Relaxed structures: amorphous Zr51Ca28Ti16P5

A learned potential made each cell by melting and quenching, and DFT then relaxed it at 0 K.

A cell of the glass, with its volume free (Ca28P4Ti16Zr51), relaxed in r2SCAN:
99
Lattice="13.8408 0 0 0 13.8408 0 0 0 13.8408" pbc="T T T"
Zr 2.876 13.811 0.228
Ca 6.058 4.639 0.344
Ca 6.001 0.901 0.601
Zr 0.327 1.967 0.565
Ca 5.102 11.139 0.664
Zr 0.353 12.543 0.652
Zr 8.823 2.443 0.933
Ca 1.598 9.308 0.997
P 10.654 7.533 1.128
Ca 7.905 8.16 1.114
Ca 11.445 10.471 1.06
Zr 11.366 0.454 1.195
Ti 11.679 3.139 1.698
Ca 8.508 12.536 2.077
Ca 13.009 6.095 2.202
Zr 9.795 4.847 2.61
Ca 3.209 2.838 2.7
Ca 3.744 6.615 2.713
P 0.307 3.371 3.05
Ca 2.922 13.108 3.42
Ca 13.457 0.642 3.51
Zr 7.099 3.618 3.478
Zr 9.627 1.9 3.737
Ca 10.544 8.333 3.839
Ca 0.049 11.009 3.965
Ca 6.22 0.226 4.246
Ca 4.236 9.887 4.307
Ca 6.884 6.963 4.449
Zr 12.03 3.5 4.737
Zr 0.994 7.969 4.72
Zr 1.489 5.258 4.874
Ca 10.85 12.589 4.887
Zr 9.346 4.968 5.288
Zr 4.679 4.586 5.455
Ca 8.122 10.605 5.551
Zr 1.091 2.382 5.694
Zr 12.383 6.253 5.868
Zr 6.809 2.619 6.424
Zr 3.531 7.153 6.381
Zr 3.852 1.738 6.544
Zr 12.593 9.121 6.501
Zr 1.619 13.297 6.484
Zr 9.749 2.298 6.78
Zr 1.608 10.167 6.757
Zr 12.498 1.01 6.896
Zr 9.616 7.377 7.121
Zr 8.112 13.757 7.053
Ca 4.798 11.996 7.207
Ti 13.185 11.929 7.498
Zr 7.527 5.359 7.562
Zr 2.513 4.372 7.683
Ti 10.801 4.778 7.665
Zr 0.825 7.154 7.694
Ca 6.326 8.577 7.763
Zr 13.484 3.916 7.947
Ti 10.484 9.922 7.963
Ti 10.654 12.781 7.978
Ti 1.048 1.316 8.494
P 3.327 0.181 8.561
Zr 5.222 4.028 8.602
Ti 11.739 7.306 8.821
Ti 2.914 9.09 8.894
Zr 5.948 0.841 9.021
Ti 8.077 2.935 8.984
Zr 8.11 11.646 9.008
Zr 13.488 9.675 9.329
Zr 1.809 11.937 9.333
Zr 4.234 6.829 9.476
Zr 11.328 2.463 9.569
Zr 12.866 13.531 9.839
Ti 3.118 2.427 9.857
Zr 9.638 5.087 10.044
Zr 9.48 0.258 10.112
Zr 1.494 5.715 10.199
Ca 8.754 8.29 10.383
Zr 10.879 11.257 10.359
Zr 6.902 5.334 10.74
Ca 5.232 10.568 10.669
Zr 12.445 5.067 10.819
Zr 0.368 2.984 11.2
Zr 3.907 13.719 11.169
Ti 4.012 4.794 11.251
Zr 1.632 8.544 11.415
Zr 5.527 2.523 11.521
Ti 7.007 13.657 11.478
Ti 8.387 2.517 11.615
Ti 0.923 0.221 12.02
Zr 13.402 11.15 11.965
Zr 2.4 11.38 12.227
Ca 12.112 7.988 12.367
Zr 11.273 2.293 12.562
Ca 8.546 11.069 12.597
Ti 11.826 13.134 12.624
Ca 4.677 7.77 12.711
Zr 2.861 2.455 12.771
Ti 9.259 0.258 12.975
Ca 9.897 5.374 13.265
P 12.808 4.242 13.435
Ca 1.526 5.514 13.526

A cell of the glass, with its volume free (Ca28P6Ti16Zr51), relaxed in r2SCAN:
101
Lattice="13.8391 0 0 0 13.8391 0 0 0 13.8391" pbc="T T T"
Zr 4.971 6.443 0.041
Ca 13.76 3.83 0.097
Zr 9.778 12.136 0.097
Zr 5.242 2.291 0.516
P 8.9 9.603 0.461
Zr 7.022 13.537 0.727
Ti 2.059 7.163 0.838
Zr 8.344 4.921 0.939
Zr 4.227 9.304 0.932
Zr 12.752 11.618 0.929
Ca 1.376 0.79 0.961
Zr 13.177 6.731 1.307
Zr 2.054 11.451 1.452
Zr 2.888 4.49 1.731
Ca 11.182 1.578 1.752
P 12.352 9.129 1.779
Zr 9.961 7.493 1.895
Zr 6.938 7.873 2.162
Zr 7.587 11.039 2.348
Zr 5.663 4.55 2.366
Zr 4.854 12.043 2.527
Zr 7.828 2.281 2.584
Ti 10.332 10.327 2.562
Zr 0.941 9.043 2.87
Zr 3.896 7.294 3.007
Zr 9.561 13.063 3.07
Ca 11.246 4.651 3.187
Ca 4.072 1.384 3.35
P 3.326 9.968 3.421
Zr 1.222 6.088 3.537
Zr 7.915 5.287 3.821
Ca 13.14 12.792 3.797
Ca 0.54 2.683 3.94
Ti 6.954 13.65 4.23
Zr 5.683 9.519 4.487
Ca 11.929 8.186 4.635
Ti 9.267 1.381 4.811
Zr 8.476 8.05 4.889
Ti 5.751 6.798 5.129
Zr 8.311 11.17 5.138
Ca 2.469 12.064 5.124
Zr 6.78 2.855 5.303
Ca 3.61 4.482 5.534
Ca 2.765 8.186 5.868
Zr 9.583 4.084 5.965
Ca 11.102 12.099 6.306
Ca 13.173 5.195 6.505
Ca 11.751 1.639 6.651
Ti 8.361 13.684 6.727
Ca 4.713 0.828 6.809
Zr 7.236 5.324 7.23
Ti 9.566 9.468 7.203
Ca 13.715 9.83 7.151
Ca 5.718 11.496 7.202
Zr 6.738 8.36 7.448
Zr 10.117 6.83 7.473
Ca 1.378 1.912 7.638
P 4.795 6.423 7.643
Ti 8.085 2.492 7.727
Zr 10.354 4.123 8.75
Ca 2.191 5.807 8.95
Zr 8.856 11.658 8.86
Ca 2.408 12.142 8.934
Zr 13.005 7.247 9.008
Ca 3.654 8.963 8.972
Zr 6.944 0.16 9.076
Ca 5.039 3.517 9.064
Ca 12.816 12.92 9.335
Zr 9.758 0.83 9.426
Ti 8.664 8.333 9.585
Zr 11.267 9.669 9.81
Ti 8.272 5.532 9.998
Zr 5.628 6.731 10.223
Ti 7.86 2.776 10.326
Ca 13.214 3.801 10.32
Zr 6.553 9.988 10.34
Zr 10.803 6.549 10.683
Zr 0.51 9.48 10.668
P 10.409 12.392 10.946
Zr 5.169 12.506 10.894
Ca 2.477 1.07 11.189
Ti 9.803 3.867 11.616
Ti 8.057 13.066 11.617
Ti 9.119 10.347 11.685
Zr 5.895 1.237 11.929
Zr 2.66 7.509 11.932
Zr 3.324 10.458 12.047
Zr 13.477 6.927 12.09
Ti 12.337 11.245 12.063
Ca 3.123 4.246 12.234
P 5.181 8.557 12.178
Ca 11.872 0.728 12.276
Zr 6.658 4.294 12.335
Zr 0.951 12.09 12.468
Ca 7.996 7.494 12.622
Zr 11.293 8.917 13.187
Zr 8.436 1.963 13.35
Zr 6.536 10.725 13.301
Zr 10.98 5.712 13.584
Ti 0.523 9.376 13.621
Zr 4.092 12.971 13.602

A cell of the glass, with its volume free (Ca28P4Ti16Zr51), relaxed in r2SCAN:
99
Lattice="13.8034 0 0 0 13.8034 0 0 0 13.8034" pbc="T T T"
Ca 13.13 6.367 0.108
P 5.48 8.673 0.054
Ca 1.915 3.81 0.169
Ca 9.753 5.063 0.213
Zr 5.63 11.487 0.342
Zr 13.087 9.531 0.548
Zr 7.318 0.142 1.032
Zr 7.773 9.082 1.323
Ti 2.862 11.99 1.413
Ca 6.253 6.262 1.622
Zr 13.583 12.407 1.657
Ca 12.373 2.369 1.808
Ti 10.377 10.436 1.837
Ca 2.676 7.007 1.929
Zr 10.335 7.581 2.281
Zr 10.279 13.327 2.271
Zr 4.581 9.797 2.44
Ca 8.161 3.014 2.525
Zr 1.31 9.848 2.467
Zr 1.953 0.938 2.671
Ca 4.617 3.158 2.746
Zr 5.149 13.631 2.966
Zr 7.49 11.572 3.068
P 8.122 0.267 3.633
Zr 11.241 5.053 3.649
Zr 13.361 7.304 3.552
Ca 1.21 4.167 3.746
Zr 12.49 10.365 3.927
Zr 12.842 13.685 4.104
Zr 8.484 6.147 4.231
Zr 6.508 8.758 4.196
Zr 2.181 12.394 4.154
Zr 9.393 9.567 4.421
Zr 10.11 1.789 4.689
Zr 2.751 9.101 4.938
Ca 4.623 6.167 5.063
P 1.652 6.696 5.241
Zr 9.952 12.564 5.218
Zr 4.015 0.924 5.252
Zr 4.847 11.47 5.301
Zr 12.528 2.81 5.421
Zr 1.089 1.05 5.774
Zr 10.956 7.423 5.802
Zr 6.865 13.729 5.906
Ti 10.223 4.55 6.13
Ti 0.018 8.635 6.056
Ca 7.112 3.461 6.161
Zr 0.398 11.554 6.347
Zr 13.297 5.638 6.405
Zr 7.507 7.547 6.533
Ti 11.497 10.292 6.46
Zr 7.802 10.885 6.558
Ca 2.612 3.723 6.983
Zr 12.184 0.181 7.082
Ti 5.307 9.175 7.175
Zr 2.894 13.126 7.383
Ti 10.275 2.327 7.564
Ti 3.049 10.449 7.558
Ca 2.383 7.476 8.014
Ti 5.43 11.802 8.084
Ti 9.623 9.155 8.172
Zr 13.153 2.862 8.261
Zr 9.123 6.258 8.35
Zr 8.968 13.486 8.253
Zr 12.377 8.273 8.49
Ca 5.354 1.468 8.622
Ti 11.377 4.98 8.667
Zr 11.233 11.567 8.762
Ca 5.521 5.703 8.958
Zr 0.488 10.796 9.235
Ti 7.215 8.475 9.254
Ca 0.704 0.231 9.498
Ti 7.741 11.067 9.485
Zr 11.266 0.758 9.882
Zr 4.486 9.383 9.935
Ca 8.681 3.383 10.143
Ca 0.333 5.905 10.145
Ca 2.682 3.046 10.554
Zr 10.783 6.872 10.784
Ca 3.509 12.203 10.823
Ti 9.276 9.392 10.882
P 12.566 12.359 10.933
Ti 9.856 12.156 10.981
Zr 12.241 9.7 11.186
Zr 1.408 8.889 11.323
Ca 6.88 13.508 11.311
Ca 12.185 3.569 11.539
Ti 6.602 9.917 11.889
Ca 7.491 6.87 12.029
Ca 3.873 6.695 12.134
Zr 0.735 11.513 12.581
Ca 13.757 0.737 12.784
Ca 6.04 3.285 12.889
Ca 9.785 1.222 13.037
Zr 10.285 8.78 13.334
Zr 3.152 9.799 13.374
Zr 11.508 11.926 13.385
Ca 3.708 0.61 13.533
Zr 8.544 11.479 13.528

A cell of the glass, with its volume free (Ca28P6Ti16Zr51), relaxed in r2SCAN:
101
Lattice="13.8375 0 0 0 13.8375 0 0 0 13.8375" pbc="T T T"
Ca 6.546 1.843 0.101
Zr 10.002 7.585 0.096
Zr 13.018 8.308 0.082
Zr 8.356 10.684 0.243
Zr 9.851 2.808 0.353
Zr 5.18 9.963 0.384
Ti 11.642 5.422 0.579
Zr 9.755 13.283 0.629
Zr 0.562 11.112 0.832
Zr 11.27 10.327 1.202
Zr 13.046 0.053 1.322
Ti 2.145 13.552 1.445
Ti 6.421 12.462 1.506
Zr 6.978 7.382 1.672
Ca 0.959 6.161 2.005
Ca 5.163 4.509 2.065
Zr 3.545 11.282 2.078
Zr 9.236 5.447 2.32
Ca 1.842 2.602 2.469
Ti 8.977 9 2.555
Zr 11.502 7.39 2.653
Ti 10.8 0.8 2.913
Ca 3.92 8.035 3.003
Zr 13.754 9.38 3.139
Zr 6.525 10.397 3.109
Ca 8.14 2.294 3.302
Ca 12.142 3.702 3.29
Zr 9.013 12.033 3.289
Ca 4.715 0.415 3.404
Zr 12.071 12.005 3.586
Zr 1.39 12.148 3.977
Zr 13.325 0.703 4.379
Zr 10.62 9.58 4.691
Ca 7.321 7.209 4.977
Ca 2.531 5.085 5.283
Ca 4.522 11.258 5.501
Ca 2.373 1.353 5.796
Ca 9.727 4.807 5.76
Ca 2.044 8.843 5.842
Zr 10.732 1.369 5.884
Ca 7.673 0.028 5.996
Ca 5.924 3.607 5.977
Ca 12.69 7.163 6.114
Zr 13.343 10.745 6.261
Zr 10.671 12.139 6.275
Ca 7.722 10.314 6.544
Ca 13.31 3.37 6.76
Zr 1.94 12.065 7.212
P 11.157 9.682 7.344
Zr 13.106 13.759 7.435
Ca 4.729 7.342 7.707
Ca 4.909 0.162 7.903
Zr 9.632 7.67 7.906
Zr 8.627 2.744 8.273
P 11.398 1.992 8.466
Zr 9.809 13.619 8.486
Zr 7.791 5.523 8.609
Ca 1.371 5.998 8.882
Zr 1.346 9.604 9.013
Zr 10.859 4.875 9.086
Ti 9.481 10.52 9.103
Zr 4.187 10.723 9.138
Zr 12.208 11.405 9.243
Ca 2.074 1.562 9.377
Zr 12.377 8.359 9.376
Zr 7.148 8.888 9.509
Ca 4.959 3.611 9.596
Ti 7.004 12.037 9.579
Zr 1.179 12.488 9.926
Zr 7.355 0.858 10.15
Ca 13.263 3.15 10.425
Ti 12.418 0.126 10.451
Ti 10.201 1.959 10.634
Zr 6.023 6.417 10.815
Zr 9.279 6.853 10.845
Ti 4.75 13.134 10.95
Zr 3.597 8.374 11.036
P 0.897 7.698 11.13
Zr 7.962 3.663 11.28
P 8.125 10.65 11.331
Zr 9.807 12.698 11.254
Zr 12.421 6.342 11.613
Zr 0.004 10.14 11.632
Ti 5.606 10.528 11.553
Zr 10.589 9.553 11.714
Ti 10.589 4.402 12.09
Zr 2.773 11.304 12.222
Ca 2.289 5.401 12.283
P 8.778 1.019 12.456
Ti 7.057 12.805 12.505
P 5.438 4.367 12.589
Zr 7.423 8.354 12.583
Ca 3.482 2.075 12.7
Zr 0.851 13.734 12.692
Ti 11.509 0.905 12.755
Ti 12.224 12.203 12.772
Zr 7.859 5.322 13.539
Zr 4.854 6.933 13.547
Zr 2.142 8.624 13.613
Ca 13.525 3.111 13.658
Ti 4.496 12.97 13.718

A cell of the glass, with its volume free (Ca28P4Ti16Zr51), relaxed in r2SCAN:
99
Lattice="13.8264 0 0 0 13.8264 0 0 0 13.8264" pbc="T T T"
Zr 1.583 1.078 0.279
Ca 9.623 3.538 0.392
P 1.798 3.64 0.368
Zr 6.775 11.755 0.369
Zr 4.425 13.583 0.42
Zr 9.532 13.517 0.719
Zr 9.359 7.55 0.831
Zr 12.092 1.008 0.909
Zr 1.528 8.895 1.127
Ti 6.814 9.238 1.115
Ti 11.99 11.82 1.145
Ti 9.365 10.504 1.219
Zr 12.084 8.877 1.328
Ca 4.431 7.225 1.609
Ti 1.303 11.774 1.595
Zr 1.217 5.75 1.728
Zr 12.153 5.518 2.146
Zr 4.277 10.903 2.105
Zr 0.189 2.935 2.598
Ca 7.393 5.075 2.613
Ca 6.904 1.005 2.669
Zr 2.959 13.662 2.835
Ti 0.113 0.046 2.942
Ca 3.51 3.052 3.024
Zr 7.919 8.3 3.337
Zr 7.798 11.342 3.269
Zr 10.918 12.911 3.411
Ti 13.216 10.944 3.499
Zr 10.384 6.893 3.656
P 2.235 7.238 3.656
Ca 10.54 2.721 3.823
Zr 10.587 9.852 3.829
Zr 13.459 7.874 3.899
Zr 2.192 9.798 3.991
Ti 1.141 5.081 4.459
Ca 4.545 5.981 4.813
Ti 1.299 12.326 4.83
Ca 5.304 9.33 5.116
Zr 1.781 1.125 5.339
Ca 4.999 12.948 5.275
Zr 12.392 5.662 5.538
Zr 12.673 0.271 5.561
Zr 13.441 3.007 5.926
Ca 8.871 13.311 5.978
Ti 0.388 10.007 6.068
Zr 11.777 11.415 6.128
Ca 6.546 2.733 6.238
Ca 8.662 5.874 6.216
Zr 1.608 7.353 6.266
Ca 8.667 9.491 6.311
Zr 11.901 8.374 6.826
Ca 3.1 3.66 6.957
Zr 2.862 10.858 7.039
Ca 10.571 2.683 7.423
Zr 0.728 12.867 7.593
Zr 0.472 4.825 8.059
Ca 5.549 6.662 8.107
Ca 3.789 0.224 8.45
Zr 11.43 5.81 8.53
Ti 2.815 8.566 8.641
Ca 5.996 10.595 8.696
Zr 0.595 1.797 8.756
Ti 0.126 7.427 8.836
Zr 0.156 10.312 8.923
Ca 7.507 0.356 9.214
Ca 11.644 13.685 9.166
Ca 9.847 10.909 9.303
Ca 8.625 7.71 9.718
Ti 2.554 6.139 9.808
Ca 8.516 3.905 9.981
Ca 4.783 3.61 10.145
Zr 2.962 11.064 10.247
Zr 12.038 8.458 10.311
Zr 12.123 3.389 10.418
Zr 4.54 8.172 10.832
P 12.24 11.099 10.769
Zr 0.597 12.941 10.778
Ti 0.119 5.57 10.863
Zr 1.668 8.49 11.317
Zr 1.618 3.167 11.441
Zr 3.277 0.634 11.637
Zr 5.361 12.292 11.61
Zr 10.404 1.392 11.862
Zr 8.598 12.413 11.928
Ti 13.23 1.288 11.99
Ca 10.598 5.985 12.043
Zr 7.178 9.71 12.057
Ti 11.511 12.765 12.409
Zr 10.42 9.891 12.541
Ca 6.996 1.366 12.632
Ca 6.68 6.26 12.679
Zr 2.34 5.931 12.79
Zr 13.748 10.406 12.761
Ti 2.357 12.105 12.95
Zr 13.361 7.193 13.183
Zr 4.134 9.835 13.169
Zr 13.142 3.889 13.444
P 13.744 12.974 13.509
Ca 4.503 3.375 13.711

A cell of the glass, with its volume free (Ca28P6Ti16Zr51), relaxed in r2SCAN:
101
Lattice="13.8594 0 0 0 13.8594 0 0 0 13.8594" pbc="T T T"
Ca 12.555 8.174 0.019
Zr 1.386 5.921 0.095
Ti 9.94 2.612 0.157
Zr 12.19 4.624 0.163
Ca 13.284 11.925 0.543
Zr 1.425 0.938 1.019
Zr 4.502 1.289 1.173
Ca 2.264 9 1.202
Zr 4.22 6.363 1.29
Ca 6.408 12.111 1.765
Ti 8.413 4.314 1.932
Ti 13.324 2.594 2.124
Zr 10.425 6.597 2.096
Ca 7.266 7.702 2.215
Zr 5.587 3.924 2.324
Zr 10.157 1.13 2.448
Ti 7.145 1.336 2.419
Zr 2.425 3.765 2.432
Ca 10.101 10.266 2.352
P 2.013 6.486 2.752
Zr 13.356 5.441 2.943
Ca 2.829 12.329 2.995
Zr 10.864 3.881 3.194
Ca 13.599 8.868 3.471
Ca 12.803 13.329 3.519
Zr 1.62 1.185 4.039
Zr 4.614 1.417 4.065
Zr 8.687 13.235 4.134
Ca 4.19 9.471 4.221
Ti 8.434 2.61 4.331
Zr 4.507 6.27 4.303
Ti 7.431 10.392 4.395
Zr 8.437 5.716 4.62
P 6.495 7.926 4.949
Zr 11.488 6.883 5.135
Zr 5.816 12.476 5.075
Zr 13.464 3.224 5.256
Zr 5.883 3.836 5.331
Zr 10.809 1.301 5.487
Zr 2.675 3.375 5.605
Ca 1.266 6.463 5.573
Zr 8.97 8.597 5.606
Ca 11.334 10.883 5.563
Ti 10.997 4.187 6.145
Ca 1.115 11.301 6.13
Ti 0.033 0.468 6.358
Zr 6.709 1.1 6.469
P 3.986 11.224 6.629
Zr 3.335 0.157 6.662
Ti 8.456 3.791 6.716
P 3.936 5.424 6.801
Zr 8.327 12.094 6.756
Zr 6.314 9.837 6.973
Zr 6.476 6.289 7.094
Zr 9.827 6.313 7.546
Ca 3.28 8.253 7.714
Zr 11.527 13.148 7.814
Ti 12.476 2.086 7.907
Zr 12.963 5.077 7.932
Ti 1.44 2.102 8.008
Zr 4.446 3.025 8.036
Ca 13.362 8.492 8.112
Zr 9.217 1.224 8.186
P 7.935 8.131 8.159
Ti 1.929 4.657 8.282
Zr 5.662 12.617 8.278
Ti 7.319 3.489 8.814
Ca 10.082 9.586 8.849
Zr 0.147 13.642 9.063
Zr 10.483 3.791 9.185
Ca 2.818 11.423 9.331
Zr 4.328 5.756 9.511
Zr 6.362 1.168 9.619
Zr 3.323 0.767 9.783
Ca 5.996 9.285 10.164
Ca 8.657 12.414 10.177
Ca 7.79 6.26 10.305
Zr 11.408 0.972 10.483
Zr 13.495 3.324 10.57
Zr 1.231 6.119 10.572
Zr 2.662 3.624 10.902
Ca 11.684 6.432 10.946
Ca 12.421 11.44 11.046
Zr 5.601 3.519 11.239
Zr 8.675 2.384 11.304
Ca 1.412 9.09 11.586
Zr 0.892 0.701 11.732
P 11.117 3.397 11.84
Ca 5.907 13.289 12.232
Zr 3.762 6.76 12.283
Ti 3.416 1.574 12.571
Ca 9.069 8.803 12.871
Zr 9.213 5.026 13.027
Ca 2.783 12.173 13.044
Zr 6.447 5.731 13.34
Zr 12.459 1.535 13.372
Ti 0.977 3.172 13.393
Ca 5.406 9.404 13.613
Ti 3.885 4.052 13.664
Ca 9.411 13.257 13.671
Zr 7.009 2.554 13.763
